Relaxed structures: I41/amd TiO2(101) on Pnnm OsP2(010)

3 cells of TiO2(101) on 4 of OsP2(010), with [13-1] along [102]; the film is strained by +3.2% and −0.6% in the plane and −0.8% along its normal. The learned potential PET-MAD placed the film on the substrate, for up to three pairs of terminations. DFT then relaxed up to 6 Å on each side of the interface, with the rest of the substrate held and the rest of the film rigid, and the same atoms of each slab alone.

The interface (72 O, 32 Os, 64 P and 36 Ti atoms), relaxed in r2SCAN+rVV10:
204
Lattice="5.8624 5.088 0 -5.8624 5.088 0 0 0 57.6" pbc="T T F"
P -2.932 4.272 7.259
P -0.001 4.272 7.259
P 2.931 4.272 7.259
P -0.001 9.36 7.259
Os -1.469 2.612 8.12
Os 1.462 2.612 8.12
Os -1.469 7.7 8.12
Os 1.462 7.7 8.12
P 0 0.874 8.747
P -2.931 5.963 8.747
P 0 5.963 8.747
P 2.931 5.963 8.747
P -1.464 3.369 10.209
P 1.467 3.369 10.209
P -1.464 8.457 10.209
P 1.467 8.457 10.209
Os 0.001 0.004 10.966
Os -2.931 5.092 10.966
Os 0.001 5.092 10.966
Os 2.932 5.092 10.966
P -1.463 1.694 11.701
P 1.468 1.694 11.701
P -1.463 6.782 11.701
P 1.468 6.782 11.701
P -2.931 4.26 13.152
P 0 4.26 13.152
P 2.931 4.26 13.152
P 0 9.348 13.152
Os -1.466 2.544 13.9
Os 1.466 2.544 13.9
Os -1.466 7.632 13.9
Os 1.466 7.632 13.9
P 0 0.828 14.649
P -2.931 5.916 14.649
P 0 5.916 14.649
P 2.931 5.916 14.649
P -1.466 3.372 16.099
P 1.466 3.372 16.099
P -1.466 8.46 16.099
P 1.466 8.46 16.099
Os 0 0 16.848
Os -2.931 5.088 16.848
Os 0 5.088 16.848
Os 2.931 5.088 16.848
P -1.466 1.716 17.596
P 1.466 1.716 17.596
P -1.466 6.804 17.596
P 1.466 6.804 17.596
P -2.931 4.26 19.047
P 0 4.26 19.047
P 2.931 4.26 19.047
P 0 9.348 19.047
Os -1.466 2.544 19.795
Os 1.466 2.544 19.795
Os -1.466 7.632 19.795
Os 1.466 7.632 19.795
P 0 0.828 20.543
P -2.931 5.916 20.543
P 0 5.916 20.543
P 2.931 5.916 20.543
P -1.466 3.372 21.994
P 1.466 3.372 21.994
P -1.466 8.46 21.994
P 1.466 8.46 21.994
Os 0 0 22.742
Os -2.931 5.088 22.742
Os 0 5.088 22.742
Os 2.931 5.088 22.742
P -1.466 1.716 23.491
P 1.466 1.716 23.491
P -1.466 6.804 23.491
P 1.466 6.804 23.491
P -2.929 4.25 24.931
P 0.002 4.261 24.932
P 2.929 4.261 24.932
P -0.003 9.338 24.931
Os -1.462 2.543 25.694
Os 1.465 2.563 25.693
Os -1.47 7.631 25.694
Os 1.465 7.633 25.677
P 0.016 0.825 26.435
P -2.948 5.913 26.435
P -0.001 5.916 26.438
P 2.931 5.916 26.438
P -1.462 3.436 27.846
P -1.471 8.523 27.846
P 1.464 8.495 27.833
P 1.464 3.402 27.909
Os 0.005 0.051 28.572
Os -2.939 5.138 28.572
Os -0.043 5.13 28.676
Os 2.971 5.13 28.676
P -1.423 1.744 29.214
P -1.512 6.832 29.214
P 1.464 6.785 29.207
P 1.464 1.768 29.361
O -1.103 2.396 30.623
O -1.833 7.485 30.623
O 1.463 7.46 30.652
O -2.547 4.686 31.164
O -0.389 9.774 31.164
Ti -0.497 4.277 31.258
Ti 3.419 4.277 31.257
Ti -4.401 4.238 31.566
O 1.463 4.503 31.552
O -0.492 5.913 32.184
O 3.417 5.914 32.182
O -4.399 5.984 32.277
Ti -0.514 1.289 32.361
Ti 1.462 6.222 32.358
Ti -2.423 6.377 32.362
O -0.455 3.051 32.931
O 3.381 3.051 32.931
O 1.462 8.217 32.991
O -0.537 0.858 34.14
O -2.4 5.946 34.14
O 1.462 5.997 34.167
Ti -0.482 2.763 34.925
Ti -2.455 7.851 34.925
O -2.449 3.08 35.011
O 1.462 3.072 35.009
Ti 1.463 7.862 34.984
O -0.489 8.168 35.012
O -4.4 4.577 35.597
O -0.485 4.551 35.592
O 3.41 4.551 35.592
Ti -2.446 4.874 35.752
Ti 1.462 4.874 35.752
Ti 5.371 4.874 35.752
O -0.493 1.659 36.497
O -2.447 6.747 36.497
O 1.461 6.747 36.497
O -2.444 4.57 37.653
O 1.465 4.57 37.653
O -0.49 9.658 37.653
Ti -0.489 1.354 38.396
Ti -2.443 6.442 38.396
Ti 1.465 6.442 38.396
O 1.462 1.69 38.523
O -0.492 6.778 38.523
O 3.416 6.778 38.523
O -0.491 3.149 39.117
O 3.417 3.149 39.117
O 1.463 8.237 39.117
Ti -2.446 3.484 39.241
Ti 1.462 3.484 39.241
Ti -0.492 8.572 39.241
O -2.447 5.356 39.986
O 1.461 5.356 39.986
O 5.369 5.356 39.986
O -2.444 3.18 41.142
O 1.464 3.18 41.142
O -0.49 8.268 41.142
Ti -2.443 5.052 41.885
Ti 1.465 5.052 41.885
Ti 5.373 5.052 41.885
O -4.401 5.388 42.012
O -0.492 5.388 42.012
O 3.416 5.388 42.012
O -0.491 1.759 42.606
O -2.445 6.847 42.606
O 1.463 6.847 42.606
Ti 1.462 2.094 42.73
Ti -0.492 7.182 42.73
Ti 3.416 7.182 42.73
O -2.447 3.966 43.475
O 1.461 3.966 43.475
O -0.493 9.054 43.475
O 1.465 1.79 44.631
O -0.49 6.877 44.631
O 3.419 6.878 44.631
Ti -2.443 3.662 45.374
Ti 1.465 3.662 45.374
Ti -0.489 8.75 45.374
O -4.401 3.998 45.501
O -0.492 3.998 45.501
O 3.416 3.998 45.501
O -2.446 5.469 46.05
O 1.462 5.469 46.05
O 5.37 5.469 46.05
Ti -4.392 5.829 46.161
Ti -0.483 5.829 46.161
Ti 3.425 5.829 46.161
O -2.447 2.534 46.979
O 1.461 2.534 46.979
O -0.493 7.622 46.979
O -4.403 5.366 48.043
O -0.495 5.366 48.043
O 3.413 5.366 48.043
Ti -2.453 2.156 49.004
Ti 1.456 2.156 49.004
Ti -0.499 7.244 49.004
O -0.493 2.485 49.056
O -2.447 7.573 49.056
O 1.462 7.573 49.056
Ti -4.402 4.428 49.541
Ti -0.494 4.428 49.541
Ti 3.414 4.428 49.541
O -2.447 3.969 49.714
O 1.461 3.969 49.714
O -0.493 9.057 49.714
O -4.404 6.036 50.408
O -0.495 6.036 50.408
O 3.413 6.036 50.408

The strained slab of I41/amd TiO2(101) alone (72 O and 36 Ti atoms), relaxed in r2SCAN+rVV10:
108
Lattice="5.8624 5.088 0 -5.8624 5.088 0 0 0 33.6" pbc="T T F"
O -0.504 2.568 6.955
O -2.458 7.656 6.955
O 1.45 7.656 6.955
O -2.453 4.641 7.652
O 1.456 4.641 7.652
O -0.498 9.729 7.652
Ti -4.407 4.17 7.81
Ti -0.498 4.17 7.81
Ti 3.41 4.17 7.81
O -4.399 6.117 8.31
O -0.491 6.117 8.309
O 3.417 6.117 8.31
Ti -0.542 1.355 8.367
Ti -2.495 6.443 8.367
Ti 1.413 6.443 8.367
O -0.505 3.245 9.319
O 3.403 3.245 9.319
O 1.449 8.333 9.319
O -0.493 0.983 10.382
O -2.447 6.071 10.382
O 1.461 6.071 10.382
Ti -0.483 2.772 11.2
Ti -2.437 7.86 11.2
Ti 1.471 7.86 11.2
O -2.449 3.133 11.305
O 1.46 3.133 11.305
O -0.495 8.221 11.305
O -4.401 4.615 11.884
O -0.493 4.614 11.885
O 3.415 4.615 11.885
Ti -2.448 4.933 11.986
Ti 1.46 4.933 11.986
Ti 5.368 4.933 11.986
O -0.495 1.717 12.731
O -2.45 6.805 12.731
O 1.459 6.805 12.731
O -2.446 4.628 13.886
O 1.462 4.628 13.886
O -0.492 9.716 13.886
Ti -0.491 1.413 14.63
Ti -2.445 6.501 14.63
Ti 1.463 6.501 14.63
O 1.46 1.749 14.756
O -0.495 6.837 14.756
O 3.414 6.837 14.756
O -0.493 3.208 15.35
O 3.415 3.208 15.35
O 1.461 8.296 15.35
Ti -2.448 3.543 15.475
Ti 1.46 3.543 15.475
Ti -0.494 8.631 15.475
O -2.45 5.415 16.22
O 1.459 5.415 16.22
O 5.367 5.415 16.22
O -2.446 3.238 17.375
O 1.462 3.238 17.375
O -0.492 8.326 17.375
Ti -2.445 5.111 18.119
Ti 1.463 5.111 18.119
Ti 5.371 5.111 18.119
O -4.403 5.447 18.245
O -0.495 5.447 18.245
O 3.414 5.447 18.245
O -0.493 1.817 18.839
O -2.448 6.905 18.839
O 1.461 6.905 18.839
Ti -2.448 2.153 18.964
Ti 1.46 2.153 18.964
Ti -0.494 7.24 18.964
O -2.45 4.025 19.709
O 1.459 4.025 19.709
O -0.495 9.113 19.709
O 1.462 1.848 20.864
O -0.492 6.936 20.864
O 3.416 6.936 20.864
Ti -2.445 3.72 21.607
Ti 1.463 3.72 21.607
Ti -0.491 8.808 21.607
O -4.403 4.056 21.734
O -0.495 4.056 21.734
O 3.414 4.056 21.734
O -0.494 0.439 22.283
O -2.448 5.527 22.283
O 1.46 5.527 22.283
Ti -4.394 5.888 22.395
Ti -0.486 5.888 22.395
Ti 3.423 5.888 22.395
O -2.45 2.593 23.212
O 1.459 2.593 23.212
O -0.495 7.681 23.212
O -4.406 5.425 24.276
O -0.497 5.425 24.276
O 3.411 5.424 24.276
Ti -2.455 2.215 25.237
Ti 1.453 2.215 25.237
Ti -0.501 7.303 25.237
O -0.495 2.544 25.289
O -2.449 7.632 25.289
O 1.459 7.632 25.289
Ti -4.405 4.486 25.775
Ti -0.496 4.486 25.775
Ti 3.412 4.486 25.775
O -2.45 4.028 25.947
O 1.458 4.028 25.947
O -0.496 9.116 25.947
O -4.406 6.095 26.641
O -0.498 6.095 26.641
O 3.41 6.095 26.641
